Relaxed structures: C2/m Al2O3(100) on P-4m2 CdZnTe2(100) [zincblende (110)]

5 cells of Al2O3(100) on 3 of CdZnTe2(100), with [011] along [001]; the film is strained by +3.8% and +0.3% in the plane and −2.0% along its normal. The learned potential PET-MAD placed the film on the substrate, for up to three pairs of terminations. DFT then relaxed up to 6 Å on each side of the interface, with the rest of the substrate held and the rest of the film rigid, and the same atoms of each slab alone.

The interface (80 Al, 15 Cd, 120 O, 30 Te and 15 Zn atoms), relaxed in r2SCAN+rVV10:
260
Lattice="0 6.3806 0 -13.2915 0 0 0 0 57.6" pbc="T T F"
Te -8.863 1.645 6.833
Te -4.432 1.645 6.833
Te -0.002 1.645 6.833
Zn -11.079 2.778 7.622
Zn -6.649 2.778 7.622
Zn -2.219 2.778 7.622
Cd -13.29 0.088 9.177
Cd -8.86 0.088 9.177
Cd -4.429 0.088 9.177
Te -11.077 4.718 9.347
Te -6.646 4.718 9.347
Te -2.216 4.718 9.347
Te -8.861 1.727 11.502
Te -4.431 1.727 11.502
Te 0 1.727 11.502
Zn -11.076 3.19 11.502
Zn -6.646 3.19 11.502
Zn -2.215 3.19 11.502
Cd -8.861 0 13.717
Cd -4.431 0 13.717
Cd 0 0 13.717
Te -11.076 4.653 13.717
Te -6.646 4.653 13.717
Te -2.215 4.653 13.717
Te -8.861 1.727 15.932
Te -4.431 1.727 15.932
Te 0 1.727 15.932
Zn -11.076 3.19 15.932
Zn -6.646 3.19 15.932
Zn -2.215 3.19 15.932
Cd -8.861 0 18.147
Cd -4.431 0 18.147
Cd 0 0 18.147
Te -11.076 4.653 18.147
Te -6.646 4.653 18.147
Te -2.215 4.653 18.147
Te -8.861 1.727 20.363
Te -4.431 1.727 20.363
Te 0 1.727 20.363
Zn -11.076 3.19 20.363
Zn -6.646 3.19 20.363
Zn -2.215 3.19 20.363
Cd -8.863 0.006 22.569
Te -2.218 4.63 22.6
Te -11.076 4.653 22.566
Te -6.648 4.654 22.565
Cd -4.419 6.374 22.56
Cd -0.013 6.372 22.561
Te -8.868 1.719 24.806
Te -4.442 1.737 24.779
Te -0.001 1.748 24.77
Zn -11.074 3.229 24.812
Zn -6.661 3.227 24.805
Zn -2.22 3.202 24.872
Cd -8.867 5.927 26.512
Cd -13.282 5.987 26.48
Cd -4.475 5.97 26.483
Te -6.65 4.425 27.115
Te -11.106 4.463 27.104
Te -2.222 4.532 27.13
O -9.277 0.009 30.178
O -5.478 0.941 30.202
O -11.937 1.283 30.174
O -8.138 2.212 30.227
O -1.295 2.554 30.193
O -3.982 3.847 30.202
O -0.148 4.767 30.21
O -2.833 6.055 30.223
O -10.787 3.476 30.269
O -6.624 5.133 30.254
Al -12.697 3.021 30.437
Al -2.068 4.296 30.386
Al -7.375 0.478 30.462
Al -10.039 1.747 30.454
Al -4.723 5.577 30.46
Al -2.064 1.122 30.982
Al -4.724 2.397 30.976
Al -7.382 3.671 30.993
Al -10.036 4.949 30.987
Al -12.695 6.223 30.974
O -0.724 0.496 31.966
O -3.39 1.776 31.968
O -6.047 3.038 31.974
O -8.703 4.329 31.979
O -11.358 5.611 31.969
O -12.702 2.993 32.248
O -2.067 4.275 32.221
O -7.384 0.458 32.269
O -10.043 1.71 32.262
O -4.725 5.559 32.265
Al -8.697 1.121 33.215
Al -11.357 2.395 33.198
Al -0.728 3.672 33.18
Al -3.37 4.943 33.186
Al -6.037 6.225 33.21
Al -0.782 0.409 33.835
Al -3.44 1.685 33.837
Al -6.098 2.961 33.842
Al -8.76 4.238 33.843
Al -11.42 5.513 33.838
O -5.295 1.269 33.932
O -7.957 2.546 33.932
O -10.616 3.819 33.922
O -13.274 5.092 33.915
O -2.634 6.369 33.917
O -12.099 0.98 34.027
O -1.466 2.26 34.021
O -4.119 3.534 34.023
O -6.781 4.809 34.028
O -9.439 6.083 34.031
O -0.703 0.552 35.761
O -3.361 1.828 35.761
O -6.02 3.104 35.761
O -8.678 4.38 35.761
O -11.336 5.657 35.761
O -7.489 0.287 35.879
Al -12.006 1.132 35.925
O -10.147 1.563 35.879
Al -1.373 2.409 35.925
O -12.805 2.839 35.879
Al -4.032 3.685 35.925
O -2.172 4.115 35.879
Al -6.69 4.961 35.925
O -4.83 5.391 35.879
Al -9.348 6.237 35.925
Al -4.093 0.43 36.642
Al -6.752 1.706 36.642
Al -9.41 2.982 36.642
Al -12.068 4.258 36.642
Al -1.435 5.534 36.642
O -5.399 1.117 37.603
O -8.057 2.394 37.603
O -10.715 3.67 37.603
O -0.082 4.946 37.603
O -2.74 6.222 37.603
O -12.066 1.028 37.771
O -1.433 2.305 37.771
O -4.091 3.581 37.771
O -6.749 4.857 37.771
O -9.408 6.133 37.771
Al -10.713 0.439 38.73
Al -0.08 1.715 38.73
Al -2.739 2.991 38.73
Al -5.397 4.268 38.73
Al -8.055 5.544 38.73
Al -5.458 1.012 39.448
Al -8.117 2.289 39.448
Al -10.775 3.565 39.448
Al -0.142 4.841 39.448
Al -2.8 6.117 39.448
O -7.317 0.583 39.492
O -9.976 1.859 39.492
O -12.634 3.135 39.492
O -2.001 4.411 39.492
O -4.659 5.687 39.492
O -0.812 0.318 39.613
O -3.47 1.594 39.613
O -6.128 2.87 39.613
O -8.787 4.146 39.613
O -11.445 5.422 39.613
O -5.366 1.169 41.349
O -8.024 2.446 41.349
O -10.683 3.722 41.349
O -0.049 4.998 41.349
O -2.708 6.274 41.349
Al -0.719 0.474 41.513
O -12.151 0.904 41.467
Al -3.378 1.75 41.513
O -1.518 2.18 41.467
Al -6.036 3.026 41.513
O -4.176 3.456 41.467
Al -8.694 4.302 41.513
O -6.835 4.732 41.467
Al -11.353 5.578 41.513
O -9.493 6.008 41.467
Al -8.756 1.047 42.231
Al -11.414 2.323 42.231
Al -0.781 3.599 42.231
Al -3.44 4.875 42.231
Al -6.098 6.151 42.231
O -7.403 0.459 43.191
O -10.062 1.735 43.191
O -12.72 3.011 43.191
O -2.087 4.287 43.191
O -4.745 5.563 43.191
O -0.779 0.37 43.359
O -3.437 1.646 43.359
O -6.096 2.922 43.359
O -8.754 4.198 43.359
O -11.412 5.474 43.359
Al -2.085 1.057 44.318
Al -4.743 2.333 44.318
Al -7.401 3.609 44.318
Al -10.06 4.885 44.318
Al -12.718 6.161 44.318
Al -7.463 0.354 45.036
Al -10.121 1.63 45.036
Al -12.779 2.906 45.036
Al -2.146 4.182 45.036
Al -4.804 5.458 45.036
O -11.98 1.2 45.08
O -1.347 2.476 45.08
O -4.005 3.752 45.08
O -6.664 5.028 45.08
O -9.322 6.304 45.08
O -5.474 0.935 45.201
O -8.133 2.211 45.201
O -10.791 3.487 45.201
O -0.158 4.764 45.201
O -2.816 6.04 45.201
O -7.376 0.502 46.929
O -10.034 1.778 46.929
O -12.692 3.054 46.929
O -2.059 4.33 46.929
O -4.718 5.606 46.929
O -0.883 0.216 47.032
O -3.541 1.493 47.032
O -6.199 2.769 47.032
O -8.858 4.045 47.032
O -11.516 5.321 47.032
Al -5.394 1.074 47.126
Al -8.053 2.35 47.126
Al -10.711 3.627 47.126
Al -0.078 4.903 47.126
Al -2.736 6.179 47.126
Al -10.774 0.365 47.759
Al -0.141 1.641 47.759
Al -2.799 2.917 47.759
Al -5.457 4.193 47.759
Al -8.116 5.47 47.759
O -12.087 1.036 48.702
O -1.453 2.313 48.702
O -4.112 3.589 48.702
O -6.77 4.865 48.702
O -9.428 6.141 48.702
O -5.452 0.985 48.995
O -8.111 2.261 48.995
O -10.769 3.537 48.995
O -0.136 4.813 48.995
O -2.794 6.089 48.995
Al -4.117 0.36 49.986
Al -6.776 1.636 49.986
Al -9.434 2.912 49.986
Al -12.092 4.189 49.986
Al -1.459 5.465 49.986
Al -12.091 1.01 50.513
Al -1.458 2.286 50.513
Al -4.116 3.562 50.513
Al -6.774 4.838 50.513
Al -9.433 6.114 50.513
O -0.7 0.544 50.745
O -3.358 1.821 50.745
O -6.016 3.097 50.745
O -8.674 4.373 50.745
O -11.333 5.649 50.745
O -7.537 0.189 50.77
O -10.195 1.465 50.77
O -12.854 2.741 50.77
O -2.22 4.018 50.77
O -4.879 5.294 50.77

The strained slab of C2/m Al2O3(100) alone (80 Al and 120 O atoms), relaxed in r2SCAN+rVV10:
200
Lattice="0 6.3806 0 -13.2915 0 0 0 0 33.6" pbc="T T F"
O -9.282 0.016 6.515
O -5.478 0.938 6.538
O -11.94 1.292 6.516
O -8.136 2.214 6.538
O -1.307 2.568 6.515
O -10.795 3.49 6.538
O -3.965 3.844 6.516
O -0.161 4.766 6.538
O -6.623 5.12 6.515
O -2.82 6.042 6.538
Al -7.381 0.473 6.767
Al -10.04 1.749 6.767
Al -12.698 3.025 6.767
Al -2.065 4.301 6.767
Al -4.723 5.578 6.767
Al -2.065 1.121 7.296
Al -4.723 2.397 7.296
Al -7.381 3.673 7.296
Al -10.039 4.95 7.296
Al -12.698 6.226 7.296
O -0.729 0.498 8.287
O -3.387 1.774 8.287
O -6.046 3.05 8.287
O -8.704 4.326 8.287
O -11.362 5.602 8.287
O -7.385 0.449 8.576
O -10.043 1.725 8.576
O -12.701 3.001 8.576
O -2.068 4.277 8.576
O -4.726 5.553 8.576
Al -8.697 1.121 9.522
Al -11.355 2.397 9.522
Al -0.722 3.673 9.522
Al -3.38 4.949 9.522
Al -6.038 6.225 9.522
Al -0.784 0.41 10.158
O -5.297 1.269 10.243
Al -3.442 1.687 10.158
O -7.955 2.546 10.243
Al -6.101 2.963 10.158
O -10.614 3.822 10.243
Al -8.759 4.239 10.158
O -13.272 5.098 10.243
Al -11.417 5.515 10.158
O -2.639 6.374 10.243
O -12.099 0.982 10.345
O -1.466 2.258 10.345
O -4.124 3.534 10.345
O -6.782 4.81 10.345
O -9.44 6.086 10.345
O -0.705 0.552 12.079
O -3.363 1.828 12.079
O -6.021 3.105 12.079
O -8.68 4.381 12.079
O -11.338 5.657 12.079
O -7.49 0.287 12.198
Al -12.008 1.133 12.244
O -10.148 1.563 12.198
Al -1.375 2.409 12.244
O -12.807 2.839 12.198
Al -4.033 3.685 12.244
O -2.173 4.115 12.198
Al -6.691 4.961 12.244
O -4.832 5.391 12.198
Al -9.35 6.237 12.244
Al -4.095 0.43 12.961
Al -6.753 1.706 12.961
Al -9.411 2.982 12.961
Al -12.07 4.258 12.961
Al -1.437 5.534 12.961
O -5.4 1.118 13.921
O -8.059 2.394 13.921
O -10.717 3.67 13.921
O -0.084 4.946 13.921
O -2.742 6.222 13.921
O -12.068 1.029 14.089
O -1.434 2.305 14.089
O -4.093 3.581 14.089
O -6.751 4.857 14.089
O -9.409 6.133 14.089
Al -10.715 0.439 15.049
Al -0.082 1.716 15.049
Al -2.74 2.992 15.049
Al -5.398 4.268 15.049
Al -8.057 5.544 15.049
O -7.319 0.583 15.811
Al -5.46 1.013 15.767
O -9.977 1.859 15.811
Al -8.118 2.289 15.767
O -12.635 3.135 15.811
Al -10.776 3.565 15.767
O -2.002 4.411 15.811
Al -0.143 4.841 15.767
O -4.66 5.687 15.811
Al -2.801 6.117 15.767
O -0.813 0.318 15.932
O -3.471 1.594 15.932
O -6.13 2.87 15.932
O -8.788 4.147 15.932
O -11.446 5.423 15.932
O -5.367 1.17 17.668
O -8.026 2.446 17.668
O -10.684 3.722 17.668
O -0.051 4.998 17.668
O -2.709 6.274 17.668
Al -0.721 0.474 17.832
O -12.153 0.904 17.786
Al -3.379 1.75 17.832
O -1.52 2.18 17.786
Al -6.037 3.026 17.832
O -4.178 3.457 17.786
Al -8.696 4.302 17.832
O -6.836 4.733 17.786
Al -11.354 5.578 17.832
O -9.495 6.009 17.786
Al -8.758 1.047 18.549
Al -11.416 2.323 18.549
Al -0.783 3.599 18.549
Al -3.441 4.876 18.549
Al -6.099 6.152 18.549
O -7.405 0.459 19.509
O -10.063 1.735 19.509
O -12.721 3.011 19.509
O -2.088 4.287 19.509
O -4.746 5.564 19.509
O -0.78 0.37 19.677
O -3.439 1.646 19.677
O -6.097 2.922 19.677
O -8.755 4.198 19.677
O -11.414 5.474 19.677
Al -2.086 1.057 20.637
Al -4.745 2.333 20.637
Al -7.403 3.609 20.637
Al -10.061 4.885 20.637
Al -12.72 6.161 20.637
Al -7.464 0.354 21.355
O -11.982 1.2 21.399
Al -10.123 1.63 21.355
O -1.348 2.476 21.399
Al -12.781 2.906 21.355
O -4.007 3.753 21.399
Al -2.148 4.182 21.355
O -6.665 5.029 21.399
Al -4.806 5.458 21.355
O -9.323 6.305 21.399
O -5.476 0.936 21.52
O -8.134 2.212 21.52
O -10.793 3.488 21.52
O -0.159 4.764 21.52
O -2.818 6.04 21.52
O -7.377 0.502 23.248
O -10.036 1.778 23.248
O -12.694 3.054 23.248
O -2.061 4.33 23.248
O -4.719 5.606 23.248
O -0.884 0.217 23.351
Al -5.396 1.075 23.444
O -3.543 1.493 23.351
Al -8.054 2.351 23.444
O -6.201 2.769 23.351
Al -10.712 3.627 23.444
O -8.859 4.045 23.351
Al -0.079 4.903 23.444
O -11.517 5.321 23.351
Al -2.737 6.179 23.444
Al -10.776 0.365 24.077
Al -0.142 1.641 24.077
Al -2.801 2.917 24.077
Al -5.459 4.194 24.077
Al -8.117 5.47 24.077
O -12.088 1.037 25.021
O -1.455 2.313 25.021
O -4.113 3.589 25.021
O -6.772 4.865 25.021
O -9.43 6.141 25.021
O -5.454 0.985 25.314
O -8.112 2.261 25.314
O -10.771 3.537 25.314
O -0.137 4.814 25.314
O -2.796 6.09 25.314
Al -4.119 0.36 26.305
Al -6.777 1.637 26.305
Al -9.435 2.913 26.305
Al -12.094 4.189 26.305
Al -1.46 5.465 26.305
Al -12.092 1.01 26.832
Al -1.459 2.286 26.832
Al -4.117 3.562 26.832
Al -6.776 4.838 26.832
Al -9.434 6.114 26.832
O -7.539 0.189 27.088
O -0.701 0.545 27.064
O -10.197 1.466 27.088
O -3.359 1.821 27.064
O -12.855 2.742 27.088
O -6.018 3.097 27.064
O -2.222 4.018 27.088
O -8.676 4.373 27.064
O -4.88 5.294 27.088
O -11.334 5.649 27.064

The interface (80 Al, 15 Cd, 120 O, 30 Te and 15 Zn atoms), relaxed in r2SCAN+rVV10:
260
Lattice="0 6.3806 0 -13.2915 0 0 0 0 57.6" pbc="T T F"
Te -11.08 4.465 6.808
Te -6.65 4.465 6.808
Te -2.219 4.465 6.808
Cd -8.865 5.92 7.527
Cd -4.434 5.92 7.527
Cd -0.004 5.92 7.527
Zn -11.079 3.23 9.114
Zn -6.648 3.23 9.114
Zn -2.218 3.23 9.114
Te -8.864 1.747 9.174
Te -4.434 1.747 9.174
Te -0.003 1.747 9.174
Cd -8.861 0 11.378
Cd -4.431 0 11.378
Cd 0 0 11.378
Te -11.076 4.653 11.378
Te -6.646 4.653 11.378
Te -2.215 4.653 11.378
Te -8.861 1.727 13.593
Te -4.431 1.727 13.593
Te 0 1.727 13.593
Zn -11.076 3.19 13.593
Zn -6.646 3.19 13.593
Zn -2.215 3.19 13.593
Cd -8.861 0 15.808
Cd -4.431 0 15.808
Cd 0 0 15.808
Te -11.076 4.653 15.808
Te -6.646 4.653 15.808
Te -2.215 4.653 15.808
Te -8.861 1.727 18.023
Te -4.431 1.727 18.023
Te 0 1.727 18.023
Zn -11.076 3.19 18.023
Zn -6.646 3.19 18.023
Zn -2.215 3.19 18.023
Cd -8.861 0 20.239
Cd -4.431 0 20.239
Cd 0 0 20.239
Te -11.076 4.653 20.239
Te -6.646 4.653 20.239
Te -2.215 4.653 20.239
Zn -11.088 3.168 22.421
Zn -6.666 3.171 22.417
Zn -2.212 3.161 22.409
Te -8.875 1.693 22.49
Te -4.441 1.711 22.469
Te -0.003 1.684 22.501
Te -11.092 4.678 24.614
Te -6.665 4.697 24.592
Te -2.224 4.686 24.583
Cd -4.437 0.039 24.754
Cd -0.011 0.034 24.826
Cd -8.886 0.051 24.814
Zn -6.661 2.755 26.31
Zn -2.253 2.755 26.304
Zn -11.093 2.759 26.365
Te -8.871 1.642 27.117
Te -4.448 1.603 27.072
Te -0.044 1.644 27.121
O -2.344 0.641 30.213
O -1.2 2.85 30.244
O -7.649 3.191 30.228
O -3.853 4.118 30.235
O -10.31 4.458 30.207
O -6.511 5.392 30.246
O -12.959 5.735 30.216
O -9.168 0.273 30.282
O -11.804 1.56 30.253
O -5.007 1.924 30.273
Al -0.434 1.096 30.425
Al -3.097 2.374 30.47
Al -5.752 3.654 30.49
Al -8.411 4.923 30.483
Al -11.068 6.196 30.476
Al -5.757 0.466 31.02
Al -8.411 1.742 31.013
Al -11.066 3.02 31.01
Al -0.436 4.3 31.005
Al -3.095 5.576 30.998
O -7.08 1.119 32.006
O -9.729 2.405 32.001
O -12.39 3.675 31.993
O -1.761 4.954 31.991
O -4.417 6.219 31.997
O -0.439 1.073 32.254
O -3.098 2.352 32.28
O -5.756 3.635 32.296
O -8.415 4.894 32.291
O -11.074 6.168 32.284
Al -12.392 0.469 33.213
Al -1.746 1.742 33.211
Al -4.407 3.021 33.231
Al -7.07 4.298 33.242
Al -9.729 5.572 33.232
Al -7.132 1.034 33.871
O -11.648 1.891 33.945
Al -9.792 2.309 33.868
O -1.009 3.167 33.943
Al -12.448 3.586 33.863
Al -1.813 4.863 33.863
Al -4.469 6.139 33.867
O -2.491 0.332 34.05
O -8.988 0.616 33.954
O -3.666 4.445 33.954
O -13.131 5.437 34.05
O -6.327 5.723 33.958
O -5.152 1.606 34.053
O -7.812 2.88 34.057
O -10.472 4.156 34.055
O -7.051 1.177 35.788
O -9.71 2.453 35.788
O -12.368 3.729 35.788
O -1.735 5.005 35.788
O -4.393 6.282 35.788
O -0.545 0.911 35.906
O -3.203 2.188 35.906
O -5.862 3.464 35.906
O -8.52 4.74 35.906
O -11.178 6.016 35.906
Al -2.405 0.481 35.952
Al -5.063 1.757 35.952
Al -7.721 3.033 35.952
Al -10.38 4.309 35.952
Al -13.038 5.586 35.952
Al -10.441 1.054 36.669
Al -13.1 2.331 36.669
Al -2.467 3.607 36.669
Al -5.125 4.883 36.669
Al -7.783 6.159 36.669
O -9.089 0.466 37.63
O -11.747 1.742 37.63
O -1.114 3.018 37.63
O -3.772 4.295 37.63
O -6.43 5.571 37.63
O -2.464 0.377 37.797
O -5.123 1.653 37.797
O -7.781 2.929 37.797
O -10.439 4.206 37.797
O -13.098 5.482 37.797
Al -3.77 1.064 38.757
Al -6.428 2.34 38.757
Al -9.087 3.616 38.757
Al -11.745 4.893 38.757
Al -1.112 6.169 38.757
Al -9.148 0.361 39.475
O -0.374 1.208 39.519
Al -11.806 1.637 39.475
O -3.032 2.484 39.519
Al -1.173 2.913 39.475
O -5.691 3.76 39.519
Al -3.832 4.19 39.475
O -8.349 5.036 39.519
Al -6.49 5.466 39.475
O -11.007 6.312 39.519
O -7.16 0.943 39.64
O -9.818 2.219 39.64
O -12.476 3.495 39.64
O -1.843 4.771 39.64
O -4.502 6.047 39.64
O -9.056 0.518 41.376
O -11.714 1.794 41.376
O -1.081 3.071 41.376
O -3.739 4.347 41.376
O -6.398 5.623 41.376
O -2.55 0.253 41.494
Al -7.068 1.099 41.54
O -5.208 1.529 41.494
Al -9.726 2.375 41.54
O -7.866 2.805 41.494
Al -12.384 3.651 41.54
O -10.525 4.081 41.494
Al -1.751 4.927 41.54
O -13.183 5.357 41.494
Al -4.409 6.203 41.54
Al -12.446 0.396 42.257
Al -1.813 1.672 42.257
Al -4.471 2.948 42.257
Al -7.129 4.224 42.257
Al -9.788 5.5 42.257
O -0.46 1.084 43.218
O -3.118 2.36 43.218
O -5.777 3.636 43.218
O -8.435 4.912 43.218
O -11.093 6.188 43.218
O -7.127 0.995 43.386
O -9.785 2.271 43.386
O -12.444 3.547 43.386
O -1.81 4.823 43.386
O -4.469 6.099 43.386
Al -5.775 0.405 44.345
Al -8.433 1.681 44.345
Al -11.091 2.958 44.345
Al -0.458 4.234 44.345
Al -3.116 5.51 44.345
O -2.379 0.549 45.107
Al -0.519 0.979 45.063
O -5.037 1.825 45.107
Al -3.178 2.255 45.063
O -7.695 3.101 45.107
Al -5.836 3.531 45.063
O -10.353 4.377 45.107
Al -8.494 4.807 45.063
O -13.012 5.653 45.107
Al -11.153 6.083 45.063
O -9.164 0.284 45.228
O -11.823 1.56 45.228
O -1.189 2.836 45.228
O -3.848 4.112 45.228
O -6.506 5.389 45.228
O -0.432 1.127 46.956
O -3.091 2.403 46.956
O -5.749 3.679 46.956
O -8.407 4.955 46.956
O -11.066 6.231 46.956
O -7.231 0.841 47.059
O -9.889 2.118 47.059
O -12.547 3.394 47.059
O -1.914 4.67 47.059
O -4.572 5.946 47.059
Al -9.084 0.423 47.152
Al -11.742 1.699 47.152
Al -1.109 2.975 47.152
Al -3.768 4.252 47.152
Al -6.426 5.528 47.152
Al -3.831 0.99 47.785
Al -6.489 2.266 47.785
Al -9.147 3.542 47.785
Al -11.806 4.818 47.785
Al -1.173 6.094 47.785
O -2.485 0.385 48.729
O -5.143 1.661 48.729
O -7.802 2.938 48.729
O -10.46 4.214 48.729
O -13.118 5.49 48.729
O -9.142 0.334 49.022
O -11.801 1.61 49.022
O -1.167 2.886 49.022
O -3.826 4.162 49.022
O -6.484 5.438 49.022
Al -10.465 0.985 50.013
Al -13.124 2.261 50.013
Al -2.49 3.537 50.013
Al -5.149 4.813 50.013
Al -7.807 6.09 50.013
Al -2.489 0.358 50.54
Al -5.148 1.634 50.54
Al -7.806 2.91 50.54
Al -10.464 4.187 50.54
Al -13.123 5.463 50.54
O -0.594 0.814 50.796
O -7.048 1.169 50.772
O -3.252 2.09 50.796
O -9.706 2.445 50.772
O -5.91 3.366 50.796
O -12.364 3.722 50.772
O -8.569 4.642 50.796
O -1.731 4.998 50.772
O -11.227 5.918 50.796
O -4.389 6.274 50.772
